Relaxed surfaces of Na5Nb8O16 (P-3m1)

Miller indices refer to the conventional cell with roughly a = 5.9 Å, c = 11.6 Å. A slab's termination, or an adsorbate's site, needn't be the most stable one. Unless it was free, the lattice is the bulk crystal's, which may come from another functional.

A (0001) slab (10 Na, 16 Nb and 32 O atoms), relaxed in r2SCAN:
58
Lattice="5.9286 0 0 0 10.2687 0 0 0 26.5511" pbc="T T F"
Na 0 -0.001 7.639
O 0 1.67 9.203
O 2.964 1.698 9.241
O 1.473 4.267 9.226
O 4.455 4.267 9.226
O 0 6.856 9.231
O 2.964 6.858 9.225
O 1.451 9.434 9.203
O 4.478 9.434 9.203
Nb 1.501 0.857 10.417
Nb 4.428 0.857 10.417
Nb 0 3.413 10.372
Nb 2.964 3.44 10.377
Nb 1.493 5.998 10.374
Nb 4.436 5.998 10.374
Nb 0 8.533 10.413
Nb 2.964 8.568 10.384
O 0 1.714 11.699
O 2.964 1.724 11.712
O 1.478 4.277 11.686
O 4.451 4.277 11.686
O 0 6.833 11.699
O 2.964 6.849 11.692
O 1.482 9.412 11.703
O 4.446 9.412 11.703
Na 0 0.002 13.286
Na 2.964 0.001 13.289
Na 1.482 2.567 13.276
Na 4.446 2.567 13.276
Na 0 5.133 13.262
Na 2.964 5.132 13.265
Na 1.482 7.702 13.276
Na 4.446 7.702 13.276
O 0 3.411 14.839
O 1.482 5.991 14.848
O 4.447 5.991 14.848
O 1.486 0.857 14.865
O 4.442 0.857 14.865
O 2.964 3.42 14.852
O 0 8.554 14.86
O 2.964 8.57 14.852
Nb 1.464 4.278 16.134
Nb 4.465 4.278 16.134
Nb 2.964 6.87 16.138
Nb 0 1.694 16.174
Nb 2.964 1.721 16.18
Nb 0 6.835 16.167
Nb 1.471 9.405 16.177
Nb 4.457 9.405 16.177
O 1.491 0.868 17.325
O 4.438 0.868 17.325
O 0 3.436 17.311
O 2.964 3.465 17.348
O 1.514 5.969 17.348
O 4.415 5.969 17.348
O 0 8.545 17.326
O 2.964 8.547 17.32
Na 2.964 5.135 18.912

A (10-11) slab (15 Na, 24 Nb and 48 O atoms), relaxed in r2SCAN with the first 33 atoms held:
87
Lattice="5.9286 0 0 2.9643 12.8055 0 0 0 28.9307" pbc="T T F"
O 4.477 12.06 12.114
O 7.381 12.06 12.114
Nb 2.964 6.639 12.553
Nb 5.929 6.667 12.574
O 1.479 5.109 12.825
O 4.45 5.109 12.825
Na 2.964 3.315 12.975
Na 5.929 3.315 12.975
O 1.479 1.52 13.126
O 4.45 1.52 13.126
Nb 2.964 12.769 13.377
Nb 5.929 12.797 13.398
O 4.416 7.375 13.837
O 7.441 7.375 13.837
O 2.964 11.01 14.513
O 5.929 11.063 14.498
Nb 1.475 5.604 14.916
Nb 4.454 5.604 14.916
O 2.964 4.078 15.182
O 5.929 4.061 15.17
Na 1.482 2.286 15.327
Na 4.446 2.286 15.327
Na 2.964 8.688 15.327
O 2.964 0.51 15.484
O 5.929 0.493 15.473
Nb 4.454 11.772 15.738
Nb 7.403 11.772 15.738
O 2.964 6.367 16.141
O 5.929 6.314 16.156
O 4.416 10.002 16.817
O 7.441 10.002 16.817
Nb 2.964 4.608 17.278
Nb 5.929 4.58 17.256
O 4.436 1.299 7.606
O 4.439 7.148 8.033
O 7.417 7.143 8.036
Nb 2.964 8.621 7.993
Nb 5.928 8.598 7.958
Na 2.96 5.269 8.073
Na 5.931 5.271 8.083
O 1.483 3.407 8.294
O 4.443 3.631 8.614
Nb 3.054 2.05 8.766
Nb 5.835 2.056 8.754
O 4.474 9.456 9.074
O 7.383 9.454 9.075
O 2.979 0.29 9.793
O 5.911 0.332 9.773
Nb 4.443 7.622 10.226
Nb 7.414 7.625 10.229
O 2.957 6.11 10.445
O 5.935 6.126 10.461
Na 1.48 4.344 10.565
Na 4.45 4.378 10.679
O 2.953 2.578 10.791
O 5.939 2.587 10.787
Na 5.937 10.719 10.797
Nb 1.474 1.036 11.038
Nb 4.452 1.036 11.068
O 2.965 8.382 11.424
O 5.928 8.428 11.414
O 1.469 3.076 17.568
O 4.459 3.076 17.568
Na 2.964 1.265 17.691
Na 5.929 1.269 17.7
O 4.439 12.286 17.839
O 7.419 12.286 17.838
Nb 5.929 10.762 18.044
Nb 2.964 10.782 18.066
O 1.443 5.309 18.55
O 4.485 5.309 18.551
O 5.929 8.966 19.162
O 2.964 8.964 19.388
Nb 1.541 3.576 19.713
Nb 4.388 3.576 19.713
Na 5.929 6.678 19.689
O 2.964 2.036 19.808
O 5.929 2.121 19.815
O 5.929 11.352 20.131
Na 1.471 0.341 20.198
Na 4.458 0.341 20.198
O 2.964 11.279 20.296
Nb 4.489 9.836 20.383
Nb 7.369 9.836 20.383
O 5.929 4.47 20.591
O 2.964 4.284 20.824
O 5.929 9.253 21.623

A (20-21) slab (25 Na, 40 Nb and 80 O atoms), relaxed in r2SCAN with the first 46 atoms held:
145
Lattice="5.9286 0 0 2.9643 24.0175 0 0 0 27.1708" pbc="T T F"
O 2.964 3.452 11.665
O 5.929 3.471 11.673
O 4.443 15.46 11.671
O 7.414 15.46 11.671
Nb 1.475 2.007 12.225
Nb 4.454 2.007 12.225
Nb 2.964 13.982 12.222
Nb 5.929 14.013 12.237
Na 5.929 22.92 12.426
Nb 2.964 7.809 12.614
Nb 5.929 7.841 12.63
Nb 4.439 19.815 12.627
Nb 7.418 19.815 12.627
O 1.479 6.363 13.18
O 4.45 6.363 13.18
O 2.964 18.352 13.178
O 5.929 18.37 13.186
O 1.512 0.482 13.63
O 4.416 0.482 13.63
Na 2.964 4.632 13.68
Na 5.929 4.632 13.68
O 1.512 8.783 13.73
O 4.416 8.783 13.73
O 2.964 12.48 13.68
O 5.929 12.528 13.656
Na 4.446 16.641 13.68
Na 7.411 16.641 13.68
O 2.964 20.754 13.704
O 5.929 20.802 13.679
O 1.479 2.902 14.179
O 4.45 2.902 14.179
O 2.964 14.912 14.173
O 5.929 14.931 14.181
Nb 5.929 1.424 14.729
Nb 2.964 1.456 14.745
Nb 4.454 13.467 14.733
Nb 7.403 13.467 14.733
Na 2.964 10.362 14.933
Nb 1.475 7.257 15.134
Nb 4.454 7.257 15.134
Nb 2.964 19.269 15.122
Nb 5.929 19.301 15.138
O 2.964 5.813 15.694
O 5.929 5.794 15.686
O 4.45 17.823 15.688
O 7.407 17.823 15.688
Nb 5.929 8.865 7.737
Nb 4.473 20.693 7.68
Nb 7.384 20.693 7.68
Nb 2.964 8.896 7.767
O 1.49 7.459 8.083
O 4.439 7.459 8.083
O 2.964 19.313 8.081
O 5.929 19.289 8.103
Na 2.964 5.621 8.501
Na 5.929 5.641 8.51
Na 4.45 17.542 8.516
Na 7.407 17.542 8.516
O 2.964 21.778 8.498
O 5.929 21.774 8.549
O 1.454 9.918 8.665
O 4.474 9.918 8.665
O 2.964 13.633 8.66
O 1.446 1.578 8.83
O 4.483 1.578 8.83
O 5.929 13.499 8.915
O 1.492 4.022 9.24
O 4.437 4.022 9.24
O 5.929 15.934 9.265
O 2.964 16.017 9.251
Na 2.964 23.752 9.377
Nb 4.388 14.523 9.633
Nb 7.469 14.523 9.633
Nb 2.964 2.528 9.666
Nb 5.929 2.644 9.681
Na 5.929 11.457 10.096
Nb 2.964 20.29 10.13
Nb 5.929 20.285 10.124
Nb 1.485 8.335 10.151
Nb 4.443 8.335 10.151
O 2.964 6.894 10.653
O 5.929 6.909 10.666
O 4.443 18.877 10.678
O 7.414 18.877 10.678
O 2.964 1.034 11.137
O 5.929 1.091 11.11
O 4.492 13.068 11.089
O 7.365 13.068 11.089
Na 1.488 5.187 11.171
Na 4.44 5.187 11.171
O 2.964 9.311 11.184
O 5.929 9.352 11.167
Na 2.964 17.164 11.181
Na 5.929 17.163 11.17
O 4.455 21.334 11.151
O 7.402 21.334 11.151
O 1.503 11.926 16.142
O 4.426 11.926 16.142
Na 1.48 4.088 16.193
Na 4.449 4.088 16.193
O 2.964 8.21 16.214
O 5.929 8.164 16.239
Na 2.964 16.091 16.187
Na 5.929 16.087 16.178
O 2.964 23.929 16.198
O 5.929 23.972 16.18
O 4.401 20.199 16.285
O 7.456 20.199 16.285
O 2.964 2.373 16.705
O 5.929 2.356 16.691
O 4.452 14.357 16.705
O 7.405 14.357 16.705
Nb 1.485 0.934 17.208
Nb 4.443 0.934 17.208
Nb 2.964 12.927 17.204
Nb 5.929 12.898 17.189
Na 2.964 21.807 17.289
Nb 2.964 6.735 17.717
Nb 5.929 6.734 17.731
Nb 4.505 18.711 17.727
Nb 7.352 18.711 17.727
O 1.483 5.263 18.11
O 4.445 5.263 18.11
O 5.929 17.207 18.106
O 2.964 17.291 18.092
O 2.964 19.729 18.447
O 1.486 7.664 18.575
O 4.443 7.664 18.575
O 2.964 11.365 18.72
O 5.929 11.36 18.724
O 5.929 19.592 18.706
O 4.418 23.375 18.708
O 7.439 23.375 18.708
Na 5.929 3.66 18.841
Na 4.441 15.626 18.834
Na 7.416 15.626 18.834
Na 2.964 3.664 18.852
O 1.49 1.82 19.273
O 4.439 1.82 19.273
O 2.964 13.804 19.283
O 5.929 13.796 19.275
Nb 2.964 0.386 19.595
Nb 5.929 0.418 19.625
Nb 4.447 12.373 19.595
Nb 7.41 12.373 19.595

A (10-10) slab (10 Na, 16 Nb and 32 O atoms), relaxed in r2SCAN with the first 29 atoms held:
58
Lattice="5.9286 0 0 0 11.7311 0 0 0 25.9487" pbc="T T F"
Nb 0 2.956 10.841
O 0 7.429 10.841
O 2.964 7.449 10.845
O 0 9.888 10.841
O 2.964 9.931 10.807
Nb 2.964 2.99 10.85
Na 1.482 5.866 11.697
Na 4.446 5.866 11.697
O 0 4.282 12.549
Nb 0 8.741 12.544
O 0 1.801 12.588
O 2.964 1.843 12.553
O 2.964 4.302 12.553
Nb 2.964 8.775 12.553
Nb 1.49 2.99 13.404
Nb 4.439 2.99 13.404
O 1.486 7.449 13.407
O 4.443 7.449 13.407
O 1.452 9.931 13.426
O 4.477 9.931 13.426
Na 0 0 14.264
Na 0 5.866 14.264
Na 2.964 5.866 14.264
O 1.452 1.801 15.103
O 4.477 1.801 15.103
O 1.486 4.282 15.122
O 4.443 4.282 15.122
Nb 1.49 8.741 15.124
Nb 4.439 8.741 15.124
Nb 0 8.732 7.582
Nb 2.964 8.707 7.566
O 1.477 7.405 8.219
O 4.452 7.405 8.219
O 1.505 9.942 8.239
O 4.424 9.942 8.239
Na 0 5.694 9.029
Na 2.964 5.701 9.037
Na 2.964 0.107 9.68
Nb 1.478 8.717 10.029
Nb 4.45 8.717 10.029
O 1.473 4.294 10.114
O 4.456 4.294 10.114
O 1.508 1.835 10.173
O 4.42 1.835 10.173
O 0 9.885 15.712
O 2.964 9.825 15.792
Nb 0 3.008 15.932
Nb 2.964 2.974 15.92
O 0 7.427 15.854
O 2.964 7.388 15.852
Na 1.484 6.031 16.942
Na 4.445 6.031 16.942
O 2.964 4.322 17.736
O 0 1.826 17.773
O 2.964 1.818 17.76
O 0 4.33 17.757
Nb 1.489 3.016 18.386
Nb 4.44 3.016 18.386

A (10-11) slab (15 Na, 24 Nb and 48 O atoms), relaxed in r2SCAN with the first 29 atoms held:
87
Lattice="5.9286 0 0 2.9643 12.8055 0 0 0 28.2698" pbc="T T F"
O 2.964 11.01 12.128
O 5.929 11.063 12.114
Nb 1.475 5.604 12.532
Nb 4.454 5.604 12.532
O 2.964 4.078 12.797
O 5.929 4.061 12.786
Na 1.482 2.286 12.943
Na 4.446 2.286 12.943
Na 2.964 8.688 12.943
O 2.964 0.51 13.1
O 5.929 0.493 13.088
Nb 4.454 11.772 13.354
Nb 7.403 11.772 13.354
O 5.929 6.314 13.772
O 2.964 6.367 13.757
O 4.416 10.002 14.433
O 7.441 10.002 14.433
Nb 2.964 4.608 14.893
Nb 5.929 4.58 14.872
O 1.486 3.051 15.144
O 4.443 3.051 15.144
Na 2.964 1.256 15.294
Na 5.929 1.256 15.294
O 4.45 12.267 15.445
O 7.407 12.267 15.445
Nb 2.964 10.738 15.717
Nb 5.929 10.71 15.696
O 1.452 5.316 16.156
O 4.477 5.316 16.156
O 5.929 0.255 7.466
O 2.964 0.055 7.714
Nb 4.411 7.437 7.855
Nb 7.446 7.437 7.855
O 2.964 5.968 8.021
O 5.929 6.017 7.994
Na 1.483 4.167 8.067
Na 4.446 4.167 8.067
O 2.964 2.417 8.464
O 5.929 2.506 8.476
Nb 1.422 0.963 8.582
Nb 4.507 0.963 8.582
Na 5.929 10.687 8.696
O 5.929 8.404 8.807
O 2.964 8.336 8.913
O 4.485 12.064 9.76
O 7.372 12.064 9.76
Nb 2.964 6.565 10.174
Nb 5.929 6.595 10.191
O 1.472 5.077 10.43
O 4.456 5.077 10.43
Na 2.964 3.292 10.572
Na 5.929 3.289 10.59
O 1.501 1.498 10.724
O 4.428 1.498 10.724
Nb 2.964 12.787 11.011
Nb 5.929 12.785 11.084
O 4.429 7.375 11.39
O 7.428 7.375 11.39
O 2.964 8.99 16.842
O 5.929 8.944 16.853
Nb 1.491 3.54 17.218
Nb 4.437 3.54 17.218
O 2.964 2.023 17.49
O 5.929 2.034 17.495
Na 5.929 6.632 17.517
Na 1.485 0.237 17.657
Na 4.444 0.237 17.657
O 5.929 11.245 17.805
O 2.964 11.26 17.821
Nb 4.444 9.75 18.036
Nb 7.414 9.75 18.036
O 5.929 4.287 18.448
O 2.964 4.239 18.466
O 4.475 7.914 19.186
O 7.382 7.914 19.186
Nb 2.964 2.545 19.667
Nb 5.929 2.55 19.652
O 1.481 1.028 19.765
O 4.447 1.028 19.765
O 4.439 10.216 20.229
O 7.418 10.216 20.229
Na 2.964 12.115 20.186
Na 5.929 12.113 20.177
Nb 2.964 8.744 20.263
Nb 5.929 8.77 20.299
O 1.478 3.308 20.666
O 4.451 3.308 20.666

A (11-21) slab (20 Na, 32 Nb and 64 O atoms), relaxed in r2SCAN with the first 46 atoms held:
116
Lattice="10.2687 0 0 5.1343 12.0998 0 0 0 26.8998" pbc="T T F"
Na 5.134 4.961 11.28
Na 10.269 4.961 11.28
O 4.296 0.664 11.692
O 3.419 6.496 11.668
O 8.557 6.477 11.663
O 9.43 0.649 11.75
Nb 0.86 1.812 12.005
Nb 5.994 1.808 12.02
Nb 6.854 7.748 11.984
Nb 11.98 7.782 11.993
O 4.277 3.061 12.332
O 9.411 3.063 12.326
O 8.557 8.861 12.265
O 13.726 8.902 12.276
Na 2.567 4.597 12.717
Na 7.702 4.597 12.717
Na 5.134 10.647 12.717
O 5.992 6.132 13.108
O 11.126 6.134 13.101
O 1.677 0.293 13.158
O 6.846 0.334 13.168
Nb 3.423 1.413 13.441
Nb 8.549 1.447 13.449
Nb 4.274 7.383 13.428
Nb 9.409 7.387 13.414
O 5.973 8.546 13.684
O 11.107 8.531 13.742
O 1.715 2.699 13.766
O 6.846 2.718 13.771
Na 5.134 4.234 14.154
Na 10.269 4.234 14.154
O 3.423 5.75 14.537
O 8.553 5.77 14.542
O 9.43 12.023 14.624
O 14.565 12.037 14.566
Nb 0.86 1.082 14.894
Nb 5.994 1.085 14.879
Nb 11.989 7.022 14.858
Nb 6.846 7.055 14.867
O 13.692 8.135 15.139
O 8.592 8.176 15.15
O 4.277 2.337 15.2
O 9.411 2.335 15.206
Na 2.567 3.871 15.591
Na 7.702 3.871 15.591
Na 10.269 9.921 15.591
O 1.774 1.515 7.536
O 6.836 1.587 7.519
Nb 3.136 2.693 7.828
Nb 8.242 2.708 7.797
O 1.756 4.031 8.128
O 6.92 4.093 8.119
Na 5.146 5.722 8.199
Na 10.259 5.697 8.227
O 9.428 1.402 8.653
O 4.277 1.355 8.821
O 3.359 7.161 8.875
O 8.485 7.234 8.916
Nb 11.095 2.423 9.189
Nb 5.946 2.504 9.187
Nb 12.308 8.52 9.212
O 9.423 3.75 9.321
Nb 7.123 8.582 9.295
O 4.287 3.786 9.353
O 13.679 9.663 9.509
O 8.545 9.748 9.577
Na 2.552 5.308 9.795
Na 7.713 5.324 9.797
O 5.99 6.899 10.134
O 11.105 6.915 10.103
Na 10.111 11.394 10.057
O 1.698 1.008 10.296
O 6.8 0.983 10.284
Nb 8.548 2.108 10.627
Nb 3.421 2.173 10.627
Nb 4.327 8.099 10.577
Nb 9.423 8.132 10.605
O 11.086 9.326 10.567
O 5.999 9.301 10.798
O 1.688 3.435 10.885
O 6.856 3.424 10.891
O 6.026 5.408 15.973
O 11.125 5.401 15.982
O 11.958 11.642 16.15
Nb 4.271 6.645 16.229
Nb 9.426 6.686 16.246
O 6.854 11.676 16.245
Nb 3.405 0.726 16.284
Nb 8.531 0.703 16.269
O 5.997 7.847 16.575
O 11.123 7.848 16.567
O 6.871 1.947 16.73
O 1.736 1.978 16.749
Na 5.153 3.528 17.058
Na 10.263 3.552 17.064
O 9.495 11.256 17.322
O 14.628 11.277 17.426
O 3.422 5.036 17.483
Nb 5.729 0.36 17.636
O 8.538 5.074 17.551
Nb 0.588 0.407 17.656
Nb 12.037 6.347 17.703
Nb 6.867 6.386 17.678
O 4.347 1.666 17.972
O 9.46 1.691 17.958
O 3.451 7.475 18.016
Na 4.896 9.209 17.968
O 8.511 7.426 18.216
Na 7.721 3.132 18.656
Na 2.56 3.151 18.694
O 5.962 4.776 18.753
O 11.042 4.756 18.774
Nb 4.534 6.07 19.013
Nb 9.727 6.136 19.081
O 5.85 7.365 19.273
O 11.114 7.27 19.36

A (02-21) slab (25 Na, 40 Nb and 80 O atoms), relaxed in r2SCAN with the first 70 atoms held:
145
Lattice="5.9286 0 0 -2.9643 24.0175 0 0 0 29.4286" pbc="T T F"
Nb 0 4.351 11.999
Nb 2.964 4.386 12
Nb -1.49 16.392 11.987
Nb 1.49 16.392 11.987
Na 1.482 7.376 12.213
Na 4.446 7.376 12.213
Na 0 19.385 12.213
Na 2.964 19.385 12.213
Nb 0 10.366 12.426
Nb 2.964 10.402 12.427
Nb -1.49 22.378 12.438
Nb 1.49 22.378 12.438
O 1.452 11.717 13.033
O 4.477 11.717 13.033
O 0 23.715 12.982
O 2.964 23.681 13.025
O 0 6.012 13.383
O 2.964 6.032 13.383
O -1.486 18.022 13.389
O 1.486 18.022 13.389
O 1.486 9.289 13.544
O 4.443 9.289 13.544
Na 0 13.655 13.467
O 0 21.299 13.55
O 2.964 21.278 13.55
O 2.964 3.629 13.909
O -1.452 15.593 13.901
O 1.452 15.593 13.901
O 0 3.596 13.952
Nb 1.49 4.932 14.495
Nb 4.439 4.932 14.495
Nb 0 16.944 14.508
Nb 2.964 16.909 14.507
Na 0 7.925 14.721
Na 2.964 7.925 14.721
Na -1.482 19.934 14.721
Na 1.482 19.934 14.721
Nb 1.49 10.918 14.946
Nb 4.439 10.918 14.946
Nb 2.964 22.924 14.933
Nb 0 22.959 14.935
O 1.452 0.257 15.54
O 4.477 0.257 15.54
O 2.964 12.221 15.532
O 0 12.255 15.49
O 1.486 6.562 15.897
O 4.443 6.562 15.897
O 0 18.589 15.891
O 2.964 18.569 15.891
Na 0 2.195 15.974
O 0 9.839 16.058
O 2.964 9.819 16.058
O -1.479 21.846 16.052
O 1.479 21.846 16.052
O 1.452 4.133 16.409
O 4.477 4.133 16.409
O 0 16.187 16.416
O 2.964 16.153 16.459
Nb 2.964 5.449 17.014
Nb 0 5.484 17.016
Nb -1.475 17.49 17.003
Nb 1.475 17.49 17.003
Na 1.482 8.474 17.228
Na 4.446 8.474 17.228
Na 0 20.483 17.228
Na 2.964 20.483 17.228
Nb 0 11.499 17.442
Nb 2.964 11.464 17.441
Nb -1.475 23.475 17.454
Nb 1.475 23.475 17.454
Nb -1.493 21.472 7.548
Nb 1.493 21.472 7.548
Nb 2.964 9.233 7.567
Nb 0 9.271 7.579
O 1.511 10.59 7.945
O 4.418 10.59 7.945
O 0 22.757 7.912
O 2.964 22.77 7.95
O 0 20.314 8.396
O 2.964 20.32 8.427
O 1.475 8.114 8.484
O 4.454 8.114 8.484
O -1.453 16.73 8.605
O 1.453 16.73 8.605
Na 2.964 12.601 8.758
O -1.515 14.355 9.02
O 1.515 14.355 9.02
Nb 0 15.539 9.399
Nb 2.964 15.734 9.385
Na -1.465 18.753 9.446
Na 1.465 18.753 9.446
Na 0 6.615 9.636
Na 2.964 6.625 9.645
Nb 1.478 9.79 9.972
Nb 4.451 9.79 9.972
Nb 0 21.903 9.961
Nb 2.964 21.926 9.965
O 0 11.115 10.49
O 2.964 11.14 10.469
O -1.459 23.235 10.538
O 1.459 23.235 10.538
O 2.964 17.455 10.847
O 0 17.424 10.889
O 1.474 5.504 11.004
O 4.455 5.504 11.004
O 0 8.705 11.04
O 2.964 8.724 11.045
O -1.483 20.77 10.989
O 1.483 20.77 10.989
O 2.964 15.083 11.313
Na 2.964 1.263 11.364
O 0 15.034 11.386
O 1.51 3.117 11.591
O 4.418 3.117 11.591
O 0 0.706 17.782
O 2.964 0.662 17.877
O -1.51 12.731 17.86
O 1.51 12.731 17.86
Na 2.964 14.592 18.083
O -1.481 19.116 18.42
O 1.481 19.116 18.42
O 2.964 22.349 18.447
O 0 7.127 18.474
O 2.964 7.15 18.471
O 1.473 10.333 18.457
O 4.456 10.333 18.457
O 0 22.308 18.454
O -1.506 16.677 18.935
O 1.506 16.677 18.935
O 2.964 4.678 19.048
Nb 1.486 5.97 19.469
Nb 4.442 5.97 19.469
Nb 0 18.005 19.471
Nb 2.964 18.029 19.476
Na 2.964 9.239 19.719
Na 0 9.278 19.741
Na -1.481 21.208 19.807
Na 1.481 21.208 19.807
O 0 5.666 20.694
O 0 19.706 20.953
O 2.964 19.715 20.969
O 0 17.263 21.516
O 2.964 17.272 21.531
Nb -1.476 18.574 21.872
Nb 1.476 18.574 21.872

A (11-20) slab (20 Na, 32 Nb and 64 O atoms), relaxed in r2SCAN with the first 58 atoms held:
116
Lattice="10.2687 0 0 0 11.7311 0 0 0 25.2252" pbc="T T F"
Na 5.134 0 10.374
O 1.711 1.843 10.374
O 6.811 1.801 10.374
Nb 3.414 2.99 10.374
Nb 8.557 2.956 10.374
O 1.711 4.302 10.374
O 6.85 4.282 10.374
Na 0 5.866 10.374
Na 5.134 5.866 10.374
O 3.419 7.449 10.374
O 8.557 7.429 10.374
Nb 6.854 8.741 10.374
Nb 1.711 8.775 10.374
O 3.458 9.931 10.374
O 8.557 9.888 10.374
O 4.296 1.801 11.826
Nb 0.86 2.99 11.849
Nb 9.409 8.741 11.849
O 5.973 9.931 11.826
O 9.43 1.801 11.887
Nb 5.994 2.99 11.864
O 4.277 4.282 11.86
O 9.411 4.282 11.853
Na 2.567 5.866 11.856
Na 7.702 5.866 11.856
O 0.858 7.449 11.853
O 5.992 7.449 11.86
Nb 4.274 8.741 11.864
O 0.838 9.931 11.887
Na 0 0 13.339
O 1.677 1.801 13.339
O 6.846 1.843 13.339
Nb 3.423 2.956 13.339
Nb 8.549 2.99 13.339
O 1.715 4.282 13.339
O 6.846 4.302 13.339
Na 0 5.866 13.339
Na 5.134 5.866 13.339
O 3.423 7.429 13.339
O 8.553 7.449 13.339
Nb 1.72 8.741 13.339
Nb 6.846 8.775 13.339
O 3.423 9.888 13.339
O 8.592 9.931 13.339
O 9.43 1.801 14.791
Nb 0.86 2.99 14.828
Nb 5.994 2.99 14.813
O 4.277 4.282 14.817
O 9.411 4.282 14.824
Na 2.567 5.866 14.821
Na 7.702 5.866 14.821
O 0.858 7.449 14.824
O 5.992 7.449 14.817
Nb 4.274 8.741 14.813
Nb 9.409 8.741 14.828
O 0.838 9.931 14.791
O 4.296 1.801 14.851
O 5.973 9.931 14.851
Na 0 5.866 7.188
Na 5.134 5.866 7.186
O 6.885 1.739 7.488
Nb 8.233 2.956 7.498
O 1.793 4.233 7.516
O 6.9 4.327 7.498
O 3.369 7.404 7.498
O 8.476 7.498 7.516
Nb 2.035 8.775 7.498
O 3.383 9.992 7.488
O 1.696 1.626 7.552
Nb 3.131 2.823 7.564
Nb 7.138 8.908 7.564
O 8.573 10.105 7.552
Na 0 0 7.874
O 9.416 1.833 8.684
O 0.853 9.898 8.684
O 4.271 1.765 8.84
O 4.283 4.253 8.788
O 9.429 4.275 8.763
O 0.84 7.456 8.763
O 5.986 7.478 8.788
O 5.998 9.966 8.84
Nb 0.838 2.973 8.945
Nb 5.943 2.986 8.925
Na 2.566 5.847 8.858
Na 7.703 5.885 8.858
Nb 4.326 8.745 8.925
Nb 9.431 8.759 8.945
Na 5.134 0 16.065
Nb 8.527 2.936 16.247
Nb 1.741 8.795 16.247
Nb 3.4 2.966 16.257
Na 5.134 5.866 16.339
Nb 6.869 8.765 16.257
O 6.807 1.788 16.407
O 1.734 4.257 16.447
O 6.864 4.26 16.428
Na 0 5.866 16.361
O 3.405 7.471 16.428
O 8.535 7.474 16.447
O 3.462 9.943 16.407
O 1.745 1.808 16.491
O 8.523 9.923 16.491
O 4.356 1.669 17.626
O 5.912 10.062 17.626
O 9.418 1.662 17.652
Nb 0.544 2.823 17.676
Nb 5.719 2.917 17.663
O 9.48 4.233 17.671
O 4.33 4.265 17.68
O 0.789 7.498 17.671
O 5.938 7.466 17.68
Nb 4.55 8.814 17.663
Nb 9.724 8.908 17.676
O 0.85 10.07 17.652
Na 2.536 5.877 17.998
Na 7.733 5.854 17.998
